Relaxed structures: I4/mcm Cr5B3(112) on Pnnm Bi2O2S(011)

2 cells of Cr5B3(112) on 2 of Bi2O2S(011), with [1-10] along [100]; the film is strained by +1.3% and +0.5% in the plane and −0.2% along its normal. The learned potential PET-MAD placed the film on the substrate, for up to three pairs of terminations. DFT then relaxed up to 6 Å on each side of the interface, with the rest of the substrate held and the rest of the film rigid, and the same atoms of each slab alone.

The interface (48 B, 56 Bi, 80 Cr, 56 O and 28 S atoms), relaxed in r2SCAN+rVV10:
268
Lattice="7.741 0 0 0 12.5233 0 0 0 50.4" pbc="T T F"
Bi 1.623 3.752 6.674
Bi 5.493 3.752 6.674
Bi 0.309 10.02 6.672
Bi 4.18 10.02 6.672
O 3.711 2.484 6.803
O 7.582 2.484 6.803
O 2.091 8.745 6.795
O 5.962 8.745 6.795
S 0.035 5.553 7.843
S 3.905 5.553 7.843
S 1.916 11.811 7.839
S 5.787 11.811 7.839
O 1.766 2.826 8.613
O 5.636 2.826 8.613
O 0.169 9.087 8.61
O 4.04 9.087 8.61
Bi 3.677 1.646 8.814
Bi 7.548 1.646 8.814
Bi 2.125 7.905 8.806
Bi 5.996 7.905 8.806
Bi 1.602 4.603 10.244
Bi 5.473 4.603 10.244
Bi 0.339 10.862 10.243
Bi 4.209 10.862 10.243
O 3.691 3.263 10.498
O 7.561 3.263 10.498
O 2.115 9.522 10.499
O 5.986 9.522 10.499
S 1.966 0.337 11.481
S 5.836 0.337 11.481
S 3.84 6.598 11.483
S 7.71 6.598 11.483
O 1.712 3.803 12.346
O 5.582 3.803 12.346
O 0.223 10.064 12.346
O 4.094 10.064 12.346
Bi 3.556 2.601 12.733
Bi 7.426 2.601 12.733
Bi 2.25 8.863 12.733
Bi 6.12 8.863 12.733
Bi 1.621 5.611 13.779
Bi 5.491 5.611 13.779
Bi 0.315 11.873 13.779
Bi 4.185 11.873 13.779
O 3.647 4.41 14.166
O 7.518 4.41 14.166
O 2.159 10.671 14.166
O 6.029 10.671 14.166
S 1.935 1.563 15.082
S 5.806 1.563 15.082
S 0 7.824 15.082
S 3.871 7.824 15.082
O 1.712 4.978 15.997
O 5.582 4.978 15.997
O 0.223 11.239 15.997
O 4.094 11.239 15.997
Bi 3.556 3.776 16.384
Bi 7.426 3.776 16.384
Bi 2.25 10.037 16.384
Bi 6.12 10.037 16.384
Bi 0.315 0.524 17.43
Bi 4.185 0.524 17.43
Bi 1.621 6.786 17.43
Bi 5.491 6.786 17.43
O 3.647 5.584 17.817
O 7.518 5.584 17.817
O 2.159 11.846 17.817
O 6.029 11.846 17.817
S 1.935 2.737 18.733
S 5.806 2.737 18.733
S 0 8.999 18.733
S 3.871 8.999 18.733
O 1.712 6.152 19.649
O 5.582 6.152 19.649
O 0.223 12.414 19.649
O 4.094 12.414 19.649
Bi 3.556 4.95 20.035
Bi 7.426 4.95 20.035
Bi 2.25 11.212 20.035
Bi 6.12 11.212 20.035
Bi 0.315 1.699 21.081
Bi 4.185 1.699 21.081
Bi 1.621 7.961 21.081
Bi 5.491 7.961 21.081
O 2.159 0.497 21.468
O 6.029 0.497 21.468
O 3.647 6.759 21.468
O 7.518 6.759 21.468
S 1.935 3.912 22.384
S 5.806 3.912 22.384
S 0 10.174 22.384
S 3.871 10.174 22.384
O 0.223 1.065 23.3
O 4.094 1.065 23.3
O 1.712 7.327 23.3
O 5.582 7.327 23.3
Bi 3.556 6.125 23.687
Bi 7.426 6.125 23.687
Bi 2.25 12.387 23.687
Bi 6.12 12.387 23.687
Bi 0.315 2.874 24.733
Bi 4.185 2.874 24.733
Bi 1.621 9.136 24.733
Bi 5.491 9.136 24.733
O 2.159 1.672 25.119
O 6.029 1.672 25.119
O 3.647 7.934 25.119
O 7.518 7.934 25.119
S 5.699 5.21 25.941
S 1.773 5.189 25.953
S 0.185 11.326 26.068
S 3.987 11.211 26.233
O 0.239 2.195 26.871
O 1.723 8.39 26.904
O 5.523 8.379 26.944
O 4.125 2.179 26.951
Bi 3.633 7.119 27.249
Bi 7.465 7.258 27.188
Bi 6.033 1.151 27.338
Bi 2.209 1.196 27.355
Bi 1.604 10.151 28.245
Bi 0.309 4.057 28.364
O 7.458 9.116 28.416
Bi 5.338 10.053 28.447
O 2.08 2.887 28.638
O 6.203 2.828 28.676
O 3.579 8.872 28.722
Bi 4.249 3.717 29.391
S 1.575 5.255 30.644
S 6.288 5.257 30.628
Bi 7.707 1.025 30.824
Bi 0.099 7.578 30.766
S 0.003 10.796 30.788
Bi 4.37 1.167 31.312
O 2.071 2.368 31.448
Bi 3.938 7.013 31.443
O 5.746 8.448 31.37
O 2.133 8.464 31.41
S 3.951 10.885 31.365
O 3.929 4.472 31.986
Cr 5.922 10.127 32.385
Cr 1.982 10.155 32.395
Cr 2.097 3.918 32.467
Cr 5.755 4.016 32.488
Cr 0.092 5.322 32.686
Cr 0.091 11.558 32.95
Cr 6.454 1.625 33.125
Cr 1.458 1.652 33.105
B 0.035 3.271 33.132
Cr 1.444 7.918 33.197
Cr 6.454 7.919 33.18
B 0.079 9.503 33.265
Cr 3.951 10.915 33.704
B 4.827 2.705 33.907
Cr 3.937 4.649 33.892
B 2.013 5.865 33.933
B 5.883 5.856 33.929
B 3.07 9.003 33.903
B 4.827 9 33.903
B 2.042 12.128 33.895
B 5.869 12.11 33.909
B 3.059 2.7 33.961
Cr 3.95 0.773 34.129
Cr 3.952 7.045 34.173
B 0.076 2.192 34.611
B 0.077 8.447 34.684
Cr 1.405 3.881 34.772
Cr 6.474 3.876 34.771
Cr 6.466 10.148 34.795
Cr 1.429 10.159 34.797
Cr 0.079 0.047 35.026
Cr 0.077 6.28 34.989
Cr 2.004 1.564 35.442
Cr 5.881 1.57 35.438
Cr 2.022 7.827 35.431
Cr 5.874 7.83 35.432
Cr 3.947 9.347 35.842
Cr 3.952 3.076 35.857
Cr 2.606 5.515 36.077
Cr 5.29 5.514 36.074
Cr 2.615 11.775 36.059
Cr 5.284 11.771 36.067
B 3.949 0.938 36.234
B 3.948 7.206 36.247
Cr 0.073 2.337 36.782
Cr 0.079 8.6 36.801
B 0.988 0.393 36.943
B 6.901 0.392 36.944
B 2.009 3.518 36.931
B 5.885 3.521 36.933
B 0.985 6.652 36.93
B 6.908 6.652 36.93
B 2.014 9.787 36.944
B 5.882 9.787 36.943
Cr 0.076 4.705 37.06
Cr 0.079 10.97 37.065
B 3.945 6.094 37.648
B 3.945 12.355 37.648
Cr 2.62 1.527 37.815
Cr 5.275 1.528 37.815
Cr 2.62 7.789 37.815
Cr 5.275 7.79 37.815
Cr 3.945 3.959 38.03
Cr 3.945 10.221 38.03
Cr 2.011 5.473 38.442
Cr 5.882 5.471 38.443
Cr 2.011 11.734 38.442
Cr 5.882 11.733 38.443
Cr 0.075 0.72 38.854
Cr 0.075 6.982 38.854
Cr 1.404 3.152 39.068
Cr 6.487 3.154 39.068
Cr 1.404 9.414 39.068
Cr 6.487 9.416 39.068
B 0.076 4.851 39.222
B 0.076 11.112 39.222
Cr 3.946 6.26 39.801
Cr 3.946 12.522 39.801
B 3.03 4.298 39.937
B 4.86 4.298 39.938
B 3.03 10.56 39.937
B 4.86 10.56 39.938
B 2.015 1.18 39.983
B 5.876 1.181 39.981
B 2.015 7.441 39.983
B 5.876 7.442 39.981
Cr 3.946 2.346 40.082
Cr 3.946 8.607 40.082
B 0.076 3.751 40.634
B 0.076 10.012 40.634
Cr 1.399 5.454 40.786
Cr 6.495 5.454 40.786
Cr 1.399 11.716 40.786
Cr 6.495 11.716 40.786
Cr 0.075 1.629 41.032
Cr 0.075 7.891 41.032
Cr 2.005 3.144 41.48
Cr 5.887 3.144 41.478
Cr 2.005 9.406 41.48
Cr 5.887 9.406 41.478
Cr 3.945 4.721 41.849
Cr 3.945 10.983 41.849
Cr 2.55 0.817 42.225
Cr 5.341 0.816 42.225
B 3.946 2.491 42.185
Cr 2.55 7.078 42.225
Cr 5.341 7.078 42.225
B 3.946 8.753 42.185
Cr 0.075 3.928 42.721
Cr 0.075 10.189 42.721
Cr 0.076 0.034 42.795
Cr 0.076 6.296 42.795
B 1.959 5.038 42.879
B 5.93 5.037 42.877
B 1.959 11.299 42.879
B 5.93 11.299 42.877
B 0.939 1.999 43.031
B 6.949 1.998 43.028
B 0.939 8.261 43.031
B 6.949 8.26 43.028
B 3.946 1.538 43.642
Cr 2.641 3.182 43.637
Cr 5.249 3.184 43.637
B 3.946 7.8 43.642
Cr 2.641 9.443 43.637
Cr 5.249 9.445 43.637
Cr 3.947 5.6 43.721
Cr 3.947 11.861 43.721

The strained slab of I4/mcm Cr5B3(112) alone (48 B and 80 Cr atoms), relaxed in r2SCAN+rVV10:
128
Lattice="7.741 0 0 0 12.5233 0 0 0 25.6" pbc="T T F"
Cr 2.041 4.146 7.207
Cr 5.856 4.146 7.208
Cr 2.041 10.408 7.207
Cr 5.855 10.408 7.207
B 0.078 3.225 7.631
B 0.078 9.487 7.631
Cr 0.077 5.407 7.714
Cr 0.077 11.669 7.714
Cr 1.429 1.566 7.84
Cr 6.467 1.566 7.84
Cr 1.429 7.828 7.84
Cr 6.467 7.828 7.84
B 3.08 2.698 8.337
B 4.816 2.698 8.337
B 3.08 8.959 8.337
B 4.816 8.959 8.337
Cr 3.948 4.66 8.525
B 2.095 5.886 8.521
B 5.801 5.886 8.522
Cr 3.948 10.921 8.525
B 2.095 12.148 8.521
B 5.801 12.148 8.522
Cr 3.948 0.783 8.742
Cr 3.948 7.045 8.742
B 0.077 2.215 9.244
B 0.078 8.477 9.244
Cr 1.424 3.896 9.376
Cr 6.472 3.896 9.377
Cr 1.424 10.157 9.377
Cr 6.472 10.157 9.377
Cr 0.078 0 9.668
Cr 0.078 6.261 9.668
Cr 2.01 1.586 10.01
Cr 5.887 1.586 10.01
Cr 2.01 7.847 10.01
Cr 5.887 7.847 10.01
Cr 3.948 3.082 10.404
Cr 3.948 9.343 10.404
Cr 2.617 5.51 10.699
Cr 5.279 5.51 10.7
Cr 2.617 11.771 10.699
Cr 5.279 11.771 10.7
B 3.948 0.954 10.838
B 3.948 7.216 10.838
Cr 0.077 2.36 11.404
Cr 0.077 8.622 11.404
B 2.023 3.53 11.537
B 5.872 3.53 11.538
B 2.023 9.791 11.537
B 5.872 9.792 11.538
B 0.996 0.412 11.555
B 6.9 0.412 11.556
B 0.996 6.674 11.555
B 6.9 6.674 11.556
Cr 0.078 4.71 11.694
Cr 0.078 10.972 11.694
B 3.947 6.106 12.258
B 3.947 12.368 12.258
Cr 2.622 1.54 12.425
Cr 5.277 1.541 12.425
Cr 2.622 7.801 12.425
Cr 5.277 7.802 12.425
Cr 3.947 3.972 12.64
Cr 3.947 10.233 12.64
Cr 2.013 5.485 13.052
Cr 5.884 5.483 13.053
Cr 2.013 11.747 13.052
Cr 5.884 11.745 13.053
Cr 0.077 0.732 13.464
Cr 0.077 6.994 13.464
Cr 1.406 3.165 13.678
Cr 6.489 3.167 13.678
Cr 1.406 9.426 13.678
Cr 6.489 9.428 13.678
B 0.078 4.863 13.832
B 0.078 11.125 13.832
Cr 3.948 0.011 14.412
Cr 3.948 6.273 14.412
B 3.031 4.311 14.548
B 4.862 4.31 14.548
B 3.031 10.572 14.548
B 4.862 10.572 14.548
B 2.018 1.192 14.593
B 5.878 1.193 14.591
B 2.018 7.454 14.593
B 5.878 7.455 14.591
Cr 3.948 2.358 14.692
Cr 3.948 8.62 14.692
B 0.078 3.763 15.244
B 0.078 10.025 15.244
Cr 1.401 5.467 15.396
Cr 6.497 5.467 15.396
Cr 1.401 11.728 15.396
Cr 6.497 11.728 15.396
Cr 0.077 1.641 15.643
Cr 0.077 7.903 15.643
Cr 2.007 3.156 16.09
Cr 5.889 3.157 16.089
Cr 2.007 9.418 16.09
Cr 5.889 9.419 16.089
Cr 3.947 4.734 16.459
Cr 3.947 10.995 16.459
Cr 2.552 0.829 16.835
Cr 5.343 0.829 16.835
B 3.949 2.503 16.795
Cr 2.552 7.091 16.835
Cr 5.343 7.09 16.835
B 3.949 8.765 16.795
Cr 0.077 3.94 17.331
Cr 0.077 10.202 17.331
Cr 0.078 0.047 17.405
Cr 0.078 6.308 17.405
B 5.932 5.049 17.487
B 1.961 5.05 17.489
B 1.961 11.312 17.489
B 5.932 11.311 17.487
B 0.941 2.011 17.642
B 6.951 2.01 17.638
B 0.941 8.273 17.642
B 6.951 8.272 17.638
Cr 2.643 3.194 18.247
Cr 5.251 3.196 18.247
Cr 2.643 9.456 18.247
Cr 5.251 9.458 18.247
B 3.948 1.551 18.252
Cr 3.949 5.612 18.331
B 3.948 7.812 18.252
Cr 3.949 11.874 18.331

The interface (48 B, 56 Bi, 80 Cr, 56 O and 28 S atoms), relaxed in r2SCAN+rVV10:
268
Lattice="7.741 0 0 0 12.5233 0 0 0 50.4" pbc="T T F"
Bi 1.623 3.752 6.804
Bi 5.493 3.752 6.804
Bi 0.309 10.02 6.802
Bi 4.18 10.02 6.802
O 3.711 2.484 6.932
O 7.582 2.484 6.932
O 2.091 8.745 6.925
O 5.962 8.745 6.925
S 0.035 5.553 7.972
S 3.905 5.553 7.972
S 1.916 11.811 7.969
S 5.787 11.811 7.969
O 1.766 2.826 8.743
O 5.636 2.826 8.743
O 0.169 9.087 8.74
O 4.04 9.087 8.74
Bi 3.677 1.646 8.943
Bi 7.548 1.646 8.943
Bi 2.125 7.905 8.935
Bi 5.996 7.905 8.935
Bi 1.602 4.603 10.374
Bi 5.473 4.603 10.374
Bi 0.339 10.862 10.373
Bi 4.209 10.862 10.373
O 3.691 3.263 10.627
O 7.561 3.263 10.627
O 2.115 9.522 10.628
O 5.986 9.522 10.628
S 1.966 0.337 11.61
S 5.836 0.337 11.61
S 3.84 6.598 11.612
S 7.71 6.598 11.612
O 1.712 3.803 12.476
O 5.582 3.803 12.476
O 0.223 10.064 12.476
O 4.094 10.064 12.476
Bi 3.556 2.601 12.862
Bi 7.426 2.601 12.862
Bi 2.25 8.863 12.862
Bi 6.12 8.863 12.862
Bi 1.621 5.611 13.908
Bi 5.491 5.611 13.908
Bi 0.315 11.873 13.908
Bi 4.185 11.873 13.908
O 3.647 4.41 14.295
O 7.518 4.41 14.295
O 2.159 10.671 14.295
O 6.029 10.671 14.295
S 1.935 1.563 15.211
S 5.806 1.563 15.211
S 0 7.824 15.211
S 3.871 7.824 15.211
O 1.712 4.978 16.127
O 5.582 4.978 16.127
O 0.223 11.239 16.127
O 4.094 11.239 16.127
Bi 3.556 3.776 16.514
Bi 7.426 3.776 16.514
Bi 2.25 10.037 16.514
Bi 6.12 10.037 16.514
Bi 0.315 0.524 17.56
Bi 4.185 0.524 17.56
Bi 1.621 6.786 17.56
Bi 5.491 6.786 17.56
O 3.647 5.584 17.946
O 7.518 5.584 17.946
O 2.159 11.846 17.946
O 6.029 11.846 17.946
S 1.935 2.737 18.862
S 5.806 2.737 18.862
S 0 8.999 18.862
S 3.871 8.999 18.862
O 1.712 6.152 19.778
O 5.582 6.152 19.778
O 0.223 12.414 19.778
O 4.094 12.414 19.778
Bi 3.556 4.95 20.165
Bi 7.426 4.95 20.165
Bi 2.25 11.212 20.165
Bi 6.12 11.212 20.165
Bi 0.315 1.699 21.211
Bi 4.185 1.699 21.211
Bi 1.621 7.961 21.211
Bi 5.491 7.961 21.211
O 2.159 0.497 21.598
O 6.029 0.497 21.598
O 3.647 6.759 21.598
O 7.518 6.759 21.598
S 1.935 3.912 22.514
S 5.806 3.912 22.514
S 0 10.174 22.514
S 3.871 10.174 22.514
O 0.223 1.065 23.429
O 4.094 1.065 23.429
O 1.712 7.327 23.429
O 5.582 7.327 23.429
Bi 3.556 6.125 23.816
Bi 7.426 6.125 23.816
Bi 2.25 12.387 23.816
Bi 6.12 12.387 23.816
Bi 0.315 2.874 24.862
Bi 4.185 2.874 24.862
Bi 1.621 9.136 24.862
Bi 5.491 9.136 24.862
O 2.159 1.672 25.249
O 6.029 1.672 25.249
O 3.647 7.934 25.249
O 7.518 7.934 25.249
S 1.828 5.126 26.104
S 3.978 11.387 26.105
S 5.616 5.072 26.24
S 0.189 11.333 26.239
O 4.11 2.192 27.038
O 1.696 8.454 27.038
O 0.21 2.096 27.065
O 5.595 8.358 27.066
Bi 2.14 0.974 27.336
Bi 3.665 7.236 27.336
Bi 6.052 0.986 27.4
Bi 7.494 7.249 27.401
Bi 4.188 3.787 28.57
Bi 1.616 10.048 28.571
O 2.236 2.77 28.783
O 3.568 9.032 28.783
O 5.925 2.611 28.92
O 7.62 8.873 28.921
Bi 0.332 3.807 29.023
Bi 5.471 10.069 29.023
S 1.613 5.977 30.105
S 4.189 12.238 30.107
Bi 1.52 0.817 30.59
Bi 4.279 7.073 30.589
O 0.416 2.957 31.02
O 5.39 9.223 31.022
Bi 6.223 1.175 31.329
O 3.592 2.838 31.336
Bi 7.318 7.434 31.332
O 2.212 9.1 31.336
S 5.839 4.606 31.423
S 7.709 10.869 31.423
B 2.96 3.815 32.094
B 2.845 10.076 32.095
Cr 1.792 5.507 32.447
Cr 4.012 11.768 32.448
Cr 2.882 1.593 32.704
Cr 4.18 5.511 32.707
Cr 2.924 7.856 32.704
Cr 1.625 11.773 32.706
Cr 0.932 3.368 32.838
Cr 4.875 9.628 32.832
Cr 4.888 3.163 32.852
Cr 0.917 9.425 32.852
Cr 6.773 4.692 33.486
Cr 6.774 10.954 33.488
Cr 0.403 0.907 33.778
Cr 5.41 0.889 33.797
B 6.771 2.588 33.768
Cr 0.397 7.151 33.797
Cr 5.403 7.168 33.779
B 6.776 8.85 33.769
Cr 2.931 4.009 34.384
Cr 2.875 10.27 34.385
B 1.978 2.108 34.482
B 3.816 2.092 34.505
B 0.987 5.157 34.502
B 1.991 8.354 34.505
B 3.828 8.37 34.482
B 4.819 11.418 34.502
B 4.863 5.207 34.643
B 0.944 11.468 34.642
Cr 2.921 0.116 34.769
Cr 2.885 6.377 34.768
B 6.771 1.528 35.257
B 6.776 7.79 35.257
Cr 0.355 3.233 35.384
Cr 5.446 3.206 35.407
Cr 0.36 9.468 35.407
Cr 5.45 9.495 35.384
Cr 6.796 5.635 35.669
Cr 6.752 11.896 35.669
Cr 0.975 0.92 36.051
Cr 4.83 0.915 36.066
Cr 0.977 7.178 36.066
Cr 4.832 7.181 36.051
Cr 2.895 2.422 36.44
Cr 2.911 8.683 36.44
Cr 1.586 4.843 36.675
Cr 4.23 4.846 36.686
Cr 1.575 11.108 36.686
Cr 4.219 11.104 36.676
B 2.902 0.288 36.868
B 2.905 6.549 36.867
Cr 6.778 1.675 37.42
Cr 6.768 7.937 37.42
B 0.967 2.857 37.557
B 4.838 2.857 37.559
B 5.864 5.986 37.558
B 7.683 5.989 37.558
B 0.967 9.119 37.557
B 4.838 9.119 37.559
B 5.864 12.248 37.558
B 7.683 12.25 37.558
Cr 6.773 4.037 37.706
Cr 6.773 10.299 37.706
B 2.902 5.431 38.269
B 2.902 11.693 38.269
Cr 1.577 0.865 38.436
Cr 4.232 0.866 38.436
Cr 1.577 7.127 38.436
Cr 4.232 7.128 38.436
Cr 2.902 3.297 38.651
Cr 2.902 9.559 38.651
Cr 0.977 4.813 39.043
Cr 4.829 4.814 39.044
Cr 0.977 11.075 39.043
Cr 4.829 11.075 39.044
Cr 6.774 0.091 39.454
Cr 6.774 6.353 39.454
Cr 0.388 2.495 39.701
Cr 5.418 2.497 39.702
Cr 0.388 8.757 39.701
Cr 5.418 8.759 39.702
B 6.773 4.181 39.807
B 6.773 10.442 39.807
Cr 2.902 5.618 40.427
Cr 2.902 11.879 40.427
B 0.98 0.54 40.573
B 4.826 0.539 40.572
B 1.992 3.643 40.588
B 3.812 3.643 40.589
B 0.98 6.801 40.573
B 4.826 6.801 40.572
B 1.992 9.905 40.588
B 3.812 9.905 40.589
Cr 2.904 1.693 40.695
Cr 2.904 7.955 40.695
B 6.774 3.084 41.227
B 6.774 9.346 41.227
Cr 0.338 4.835 41.327
Cr 5.468 4.836 41.327
Cr 0.338 11.096 41.327
Cr 5.468 11.098 41.327
Cr 6.773 0.957 41.577
Cr 6.773 7.219 41.577
Cr 1.004 2.521 42.239
Cr 4.802 2.522 42.242
Cr 1.004 8.783 42.239
Cr 4.802 8.783 42.242
Cr 2.905 4.102 42.491
Cr 2.905 10.364 42.491
Cr 1.538 0.196 42.715
Cr 4.27 0.196 42.716
Cr 1.538 6.458 42.715
Cr 4.27 6.458 42.716
B 2.903 1.829 42.842
B 2.903 8.09 42.842
Cr 6.774 3.268 43.266
B 0.865 4.458 43.317
B 4.944 4.458 43.317
Cr 6.774 9.53 43.266
B 0.865 10.72 43.317
B 4.944 10.72 43.317
Cr 6.776 5.64 43.443
Cr 6.776 11.902 43.443
B 5.935 1.292 43.552
B 7.616 1.292 43.553
B 5.935 7.554 43.552
B 7.616 7.554 43.553

The strained slab of I4/mcm Cr5B3(112) alone (48 B and 80 Cr atoms), relaxed in r2SCAN+rVV10:
128
Lattice="7.741 0 0 0 12.5233 0 0 0 25.6" pbc="T T F"
B 2.901 3.822 7.127
B 2.901 10.083 7.127
Cr 1.745 5.621 7.509
Cr 4.056 5.622 7.509
Cr 1.745 11.883 7.509
Cr 4.056 11.884 7.509
Cr 2.9 1.667 7.605
Cr 2.9 7.929 7.605
Cr 0.995 3.358 7.988
Cr 4.807 3.358 7.988
Cr 0.995 9.62 7.988
Cr 4.807 9.62 7.988
Cr 6.771 4.79 8.408
Cr 6.771 11.051 8.408
B 6.771 2.603 8.504
B 6.771 8.865 8.504
Cr 0.385 0.924 8.626
Cr 5.417 0.924 8.626
Cr 0.385 7.186 8.626
Cr 5.417 7.186 8.626
Cr 2.901 4.019 9.334
Cr 2.901 10.281 9.334
B 1.985 2.091 9.43
B 3.816 2.091 9.43
B 1.985 8.353 9.43
B 3.816 8.353 9.43
B 0.976 5.214 9.464
B 4.826 5.214 9.464
B 0.976 11.476 9.464
B 4.826 11.476 9.464
Cr 2.901 0.14 9.63
Cr 2.901 6.402 9.63
B 6.771 1.543 10.126
B 6.771 7.805 10.126
Cr 0.343 3.233 10.292
Cr 5.458 3.233 10.292
Cr 0.343 9.495 10.292
Cr 5.458 9.495 10.292
Cr 6.771 5.643 10.536
Cr 6.771 11.905 10.536
Cr 0.965 0.939 10.96
Cr 4.837 0.938 10.96
Cr 0.965 7.2 10.96
Cr 4.837 7.2 10.96
Cr 2.901 2.429 11.357
Cr 2.901 8.691 11.357
Cr 1.571 4.857 11.581
Cr 4.23 4.857 11.581
Cr 1.571 11.119 11.581
Cr 4.23 11.119 11.581
B 2.901 0.293 11.752
B 2.901 6.554 11.752
Cr 6.771 1.682 12.302
Cr 6.771 7.943 12.302
B 0.964 2.869 12.452
B 4.836 2.869 12.453
B 5.862 5.998 12.452
B 7.681 6.001 12.453
B 0.964 9.131 12.452
B 4.836 9.131 12.453
B 5.862 12.26 12.452
B 7.681 12.263 12.453
Cr 6.771 4.05 12.601
Cr 6.771 10.311 12.601
B 2.9 5.444 13.164
B 2.9 11.706 13.164
Cr 1.574 0.877 13.331
Cr 4.229 0.878 13.33
Cr 1.574 7.139 13.331
Cr 4.229 7.14 13.33
Cr 2.9 3.309 13.546
Cr 2.9 9.571 13.546
Cr 0.974 4.826 13.937
Cr 4.827 4.826 13.938
Cr 0.974 11.087 13.937
Cr 4.827 11.088 13.938
Cr 6.772 0.104 14.348
Cr 6.772 6.365 14.348
Cr 0.385 2.507 14.595
Cr 5.416 2.509 14.597
Cr 0.385 8.769 14.595
Cr 5.416 8.771 14.597
B 6.771 4.193 14.702
B 6.771 10.455 14.702
Cr 2.9 5.63 15.321
Cr 2.9 11.892 15.321
B 0.978 0.552 15.468
B 4.824 0.552 15.466
B 1.99 3.655 15.483
B 3.81 3.655 15.484
B 0.978 6.814 15.468
B 4.824 6.814 15.466
B 1.99 9.917 15.483
B 3.81 9.917 15.484
Cr 2.901 1.705 15.59
Cr 2.901 7.967 15.59
B 6.772 3.097 16.121
B 6.772 9.358 16.121
Cr 0.336 4.847 16.222
Cr 5.466 4.848 16.222
Cr 0.336 11.109 16.222
Cr 5.466 11.11 16.222
Cr 6.771 0.97 16.471
Cr 6.771 7.231 16.471
Cr 1.002 2.533 17.134
Cr 4.8 2.534 17.137
Cr 1.002 8.795 17.134
Cr 4.8 8.796 17.137
Cr 2.902 4.115 17.386
Cr 2.902 10.377 17.386
Cr 1.536 0.209 17.61
Cr 4.268 0.208 17.61
Cr 1.536 6.47 17.61
Cr 4.268 6.47 17.61
B 2.901 1.841 17.737
B 2.901 8.103 17.737
Cr 6.772 3.281 18.161
B 0.863 4.471 18.211
B 4.942 4.47 18.212
Cr 6.772 9.543 18.161
B 0.863 10.732 18.211
B 4.942 10.732 18.212
Cr 6.774 5.652 18.337
Cr 6.774 11.914 18.337
B 5.933 1.305 18.447
B 7.614 1.304 18.448
B 5.933 7.566 18.447
B 7.614 7.566 18.448
